Relaxed structures: Fm-3m ZrC(100) on F-43m ZnSe(110)

6 cells of ZrC(100) on 3 of ZnSe(110), with [011] along [1-1-2]; the film is strained by +3.9% and −2.1% in the plane and −0.3% along its normal. The learned potential PET-MAD placed the film on the substrate, for up to three pairs of terminations. DFT then relaxed up to 6 Å on each side of the interface, with the rest of the substrate held and the rest of the film rigid, and the same atoms of each slab alone.

The interface (30 C, 30 Se, 30 Zn and 30 Zr atoms), relaxed in r2SCAN+rVV10:
120
Lattice="3.9914 5.6447 0 -7.9828 5.6447 0 0 0 43.2" pbc="T T F"
Se -3.995 4.356 6.72
Se -0.003 4.356 6.72
Se -3.995 10.001 6.72
Zn -2 3.236 7.352
Zn 1.991 3.236 7.352
Zn -2 8.88 7.352
Zn -3.991 5.633 8.789
Zn 0.001 5.633 8.789
Zn -3.991 11.277 8.789
Se -5.988 7.052 8.89
Se -1.996 7.052 8.89
Se 1.995 7.052 8.89
Se -3.991 4.252 10.845
Se 0 4.252 10.845
Se -3.991 9.897 10.845
Zn -1.994 2.833 10.888
Zn 1.997 2.833 10.888
Zn -1.994 8.478 10.888
Zn 0 0 12.858
Se -1.996 1.411 12.858
Zn -3.991 5.645 12.858
Zn 0 5.645 12.858
Se -5.987 7.056 12.858
Se -1.996 7.056 12.858
Zn -1.996 2.822 14.854
Zn 1.996 2.822 14.854
Se -3.991 4.234 14.854
Se 0 4.234 14.854
Zn -1.996 8.467 14.854
Se -3.991 9.878 14.854
Zn 0 0 16.849
Se -1.996 1.411 16.849
Zn -3.991 5.645 16.849
Zn 0 5.645 16.849
Se -5.987 7.056 16.849
Se -1.996 7.056 16.849
Zn -1.996 2.822 18.845
Zn 1.996 2.822 18.845
Se -3.991 4.234 18.845
Se 0 4.234 18.845
Zn -1.996 8.467 18.845
Se -3.991 9.878 18.845
Se -2.049 1.464 20.808
Se -6.052 6.978 20.84
Se -2.038 7.007 20.76
Zn -4.027 5.595 20.9
Zn -0.014 5.636 20.872
Zn 3.877 5.637 20.872
Zn 1.805 2.922 22.616
Zn -1.988 3.07 22.664
Zn -2.05 8.409 22.731
Se -4.07 9.749 22.834
Se -4.144 4.237 22.97
Se -0.002 4.391 22.958
Se -1.715 1.407 24.374
Se -2.11 6.703 24.383
Zn 3.294 4.899 25.019
Zn -4.17 5.565 25.099
Zn 0.151 6.372 25.089
Se -6.285 7.139 25.11
C 1.123 1.846 27.036
C 3.13 4.64 26.993
C -4.181 5.529 27.13
C 0.406 6.495 27.132
Zr -1.244 1.407 27.155
Zr -3.879 3.243 27.239
C -1.527 3.724 27.166
Zr 0.745 4.173 27.21
Zr -6.502 5.071 27.204
Zr -1.874 6.041 27.185
Zr -4.459 7.987 27.163
C -2.197 8.485 27.21
C -1.201 1.345 29.406
C -3.861 3.234 29.43
C 0.804 4.175 29.398
C -6.537 5.142 29.425
C -4.537 7.945 29.398
Zr 1.142 1.809 29.469
Zr -1.54 3.7 29.489
Zr 3.12 4.664 29.482
Zr -4.184 5.596 29.482
C -1.881 6.061 29.451
Zr 0.45 6.52 29.485
Zr -2.204 8.4 29.488
Zr -1.204 1.354 31.801
C 1.125 1.824 31.801
Zr -3.865 3.236 31.801
C -1.536 3.706 31.801
Zr 0.792 4.176 31.801
C 3.121 4.647 31.801
Zr -6.525 5.117 31.801
C -4.197 5.588 31.801
Zr -1.869 6.058 31.801
C 0.459 6.528 31.801
Zr -4.53 7.94 31.801
C -2.201 8.41 31.801
C -1.206 1.354 34.148
Zr 1.123 1.826 34.113
C -3.867 3.235 34.148
Zr -1.538 3.708 34.113
C 0.789 4.176 34.148
Zr 3.119 4.648 34.113
C -6.528 5.117 34.148
Zr -4.199 5.589 34.113
C -1.872 6.058 34.148
Zr 0.458 6.53 34.113
C -4.533 7.939 34.148
Zr -2.203 8.412 34.113
Zr -1.207 1.353 36.392
Zr -3.868 3.235 36.392
Zr 0.789 4.176 36.392
Zr -6.529 5.117 36.392
Zr -1.872 6.057 36.392
Zr -4.533 7.939 36.392
C 1.125 1.823 36.464
C -1.536 3.705 36.464
C 3.12 4.646 36.464
C -4.197 5.587 36.464
C 0.459 6.527 36.464
C -2.202 8.409 36.464

The strained slab of Fm-3m ZrC(100) alone (30 C and 30 Zr atoms), relaxed in r2SCAN+rVV10:
60
Lattice="3.9914 5.6447 0 -7.9828 5.6447 0 0 0 22.4" pbc="T T F"
C 0.991 1.877 6.543
C -1.67 3.758 6.543
C 2.986 4.699 6.543
C -4.331 5.64 6.543
C 0.326 6.581 6.543
C -2.335 8.462 6.543
Zr -1.338 1.407 6.596
Zr -3.999 3.288 6.596
Zr 0.658 4.229 6.596
Zr -6.66 5.17 6.596
Zr -2.003 6.11 6.596
Zr -4.664 7.992 6.596
C -1.338 1.407 8.839
C -3.999 3.289 8.839
C 0.658 4.229 8.839
C -6.66 5.17 8.839
C -2.003 6.111 8.839
C -4.664 7.992 8.839
Zr 0.99 1.877 8.868
Zr -1.671 3.759 8.868
Zr 2.986 4.7 8.868
Zr -4.332 5.641 8.868
Zr 0.325 6.581 8.868
Zr -2.336 8.463 8.868
Zr -1.338 1.407 11.201
C 0.991 1.877 11.201
Zr -3.999 3.289 11.201
C -1.67 3.759 11.201
Zr 0.658 4.229 11.201
C 2.986 4.7 11.201
Zr -6.66 5.17 11.201
C -4.331 5.641 11.201
Zr -2.003 6.111 11.201
C 0.325 6.581 11.201
Zr -4.664 7.992 11.201
C -2.336 8.463 11.201
C -1.341 1.407 13.548
Zr 0.989 1.879 13.513
C -4.002 3.288 13.548
Zr -1.672 3.76 13.513
C 0.655 4.229 13.548
Zr 2.984 4.701 13.513
C -6.663 5.17 13.548
Zr -4.333 5.642 13.513
C -2.006 6.11 13.548
Zr 0.323 6.583 13.513
C -4.667 7.992 13.548
Zr -2.338 8.464 13.513
Zr -1.341 1.406 15.792
Zr -4.002 3.288 15.792
Zr 0.654 4.229 15.792
Zr -6.663 5.17 15.792
Zr -2.007 6.11 15.792
Zr -4.668 7.992 15.792
C 0.99 1.876 15.864
C -1.671 3.758 15.864
C 2.986 4.699 15.864
C -4.332 5.639 15.864
C 0.325 6.58 15.864
C -2.336 8.462 15.864
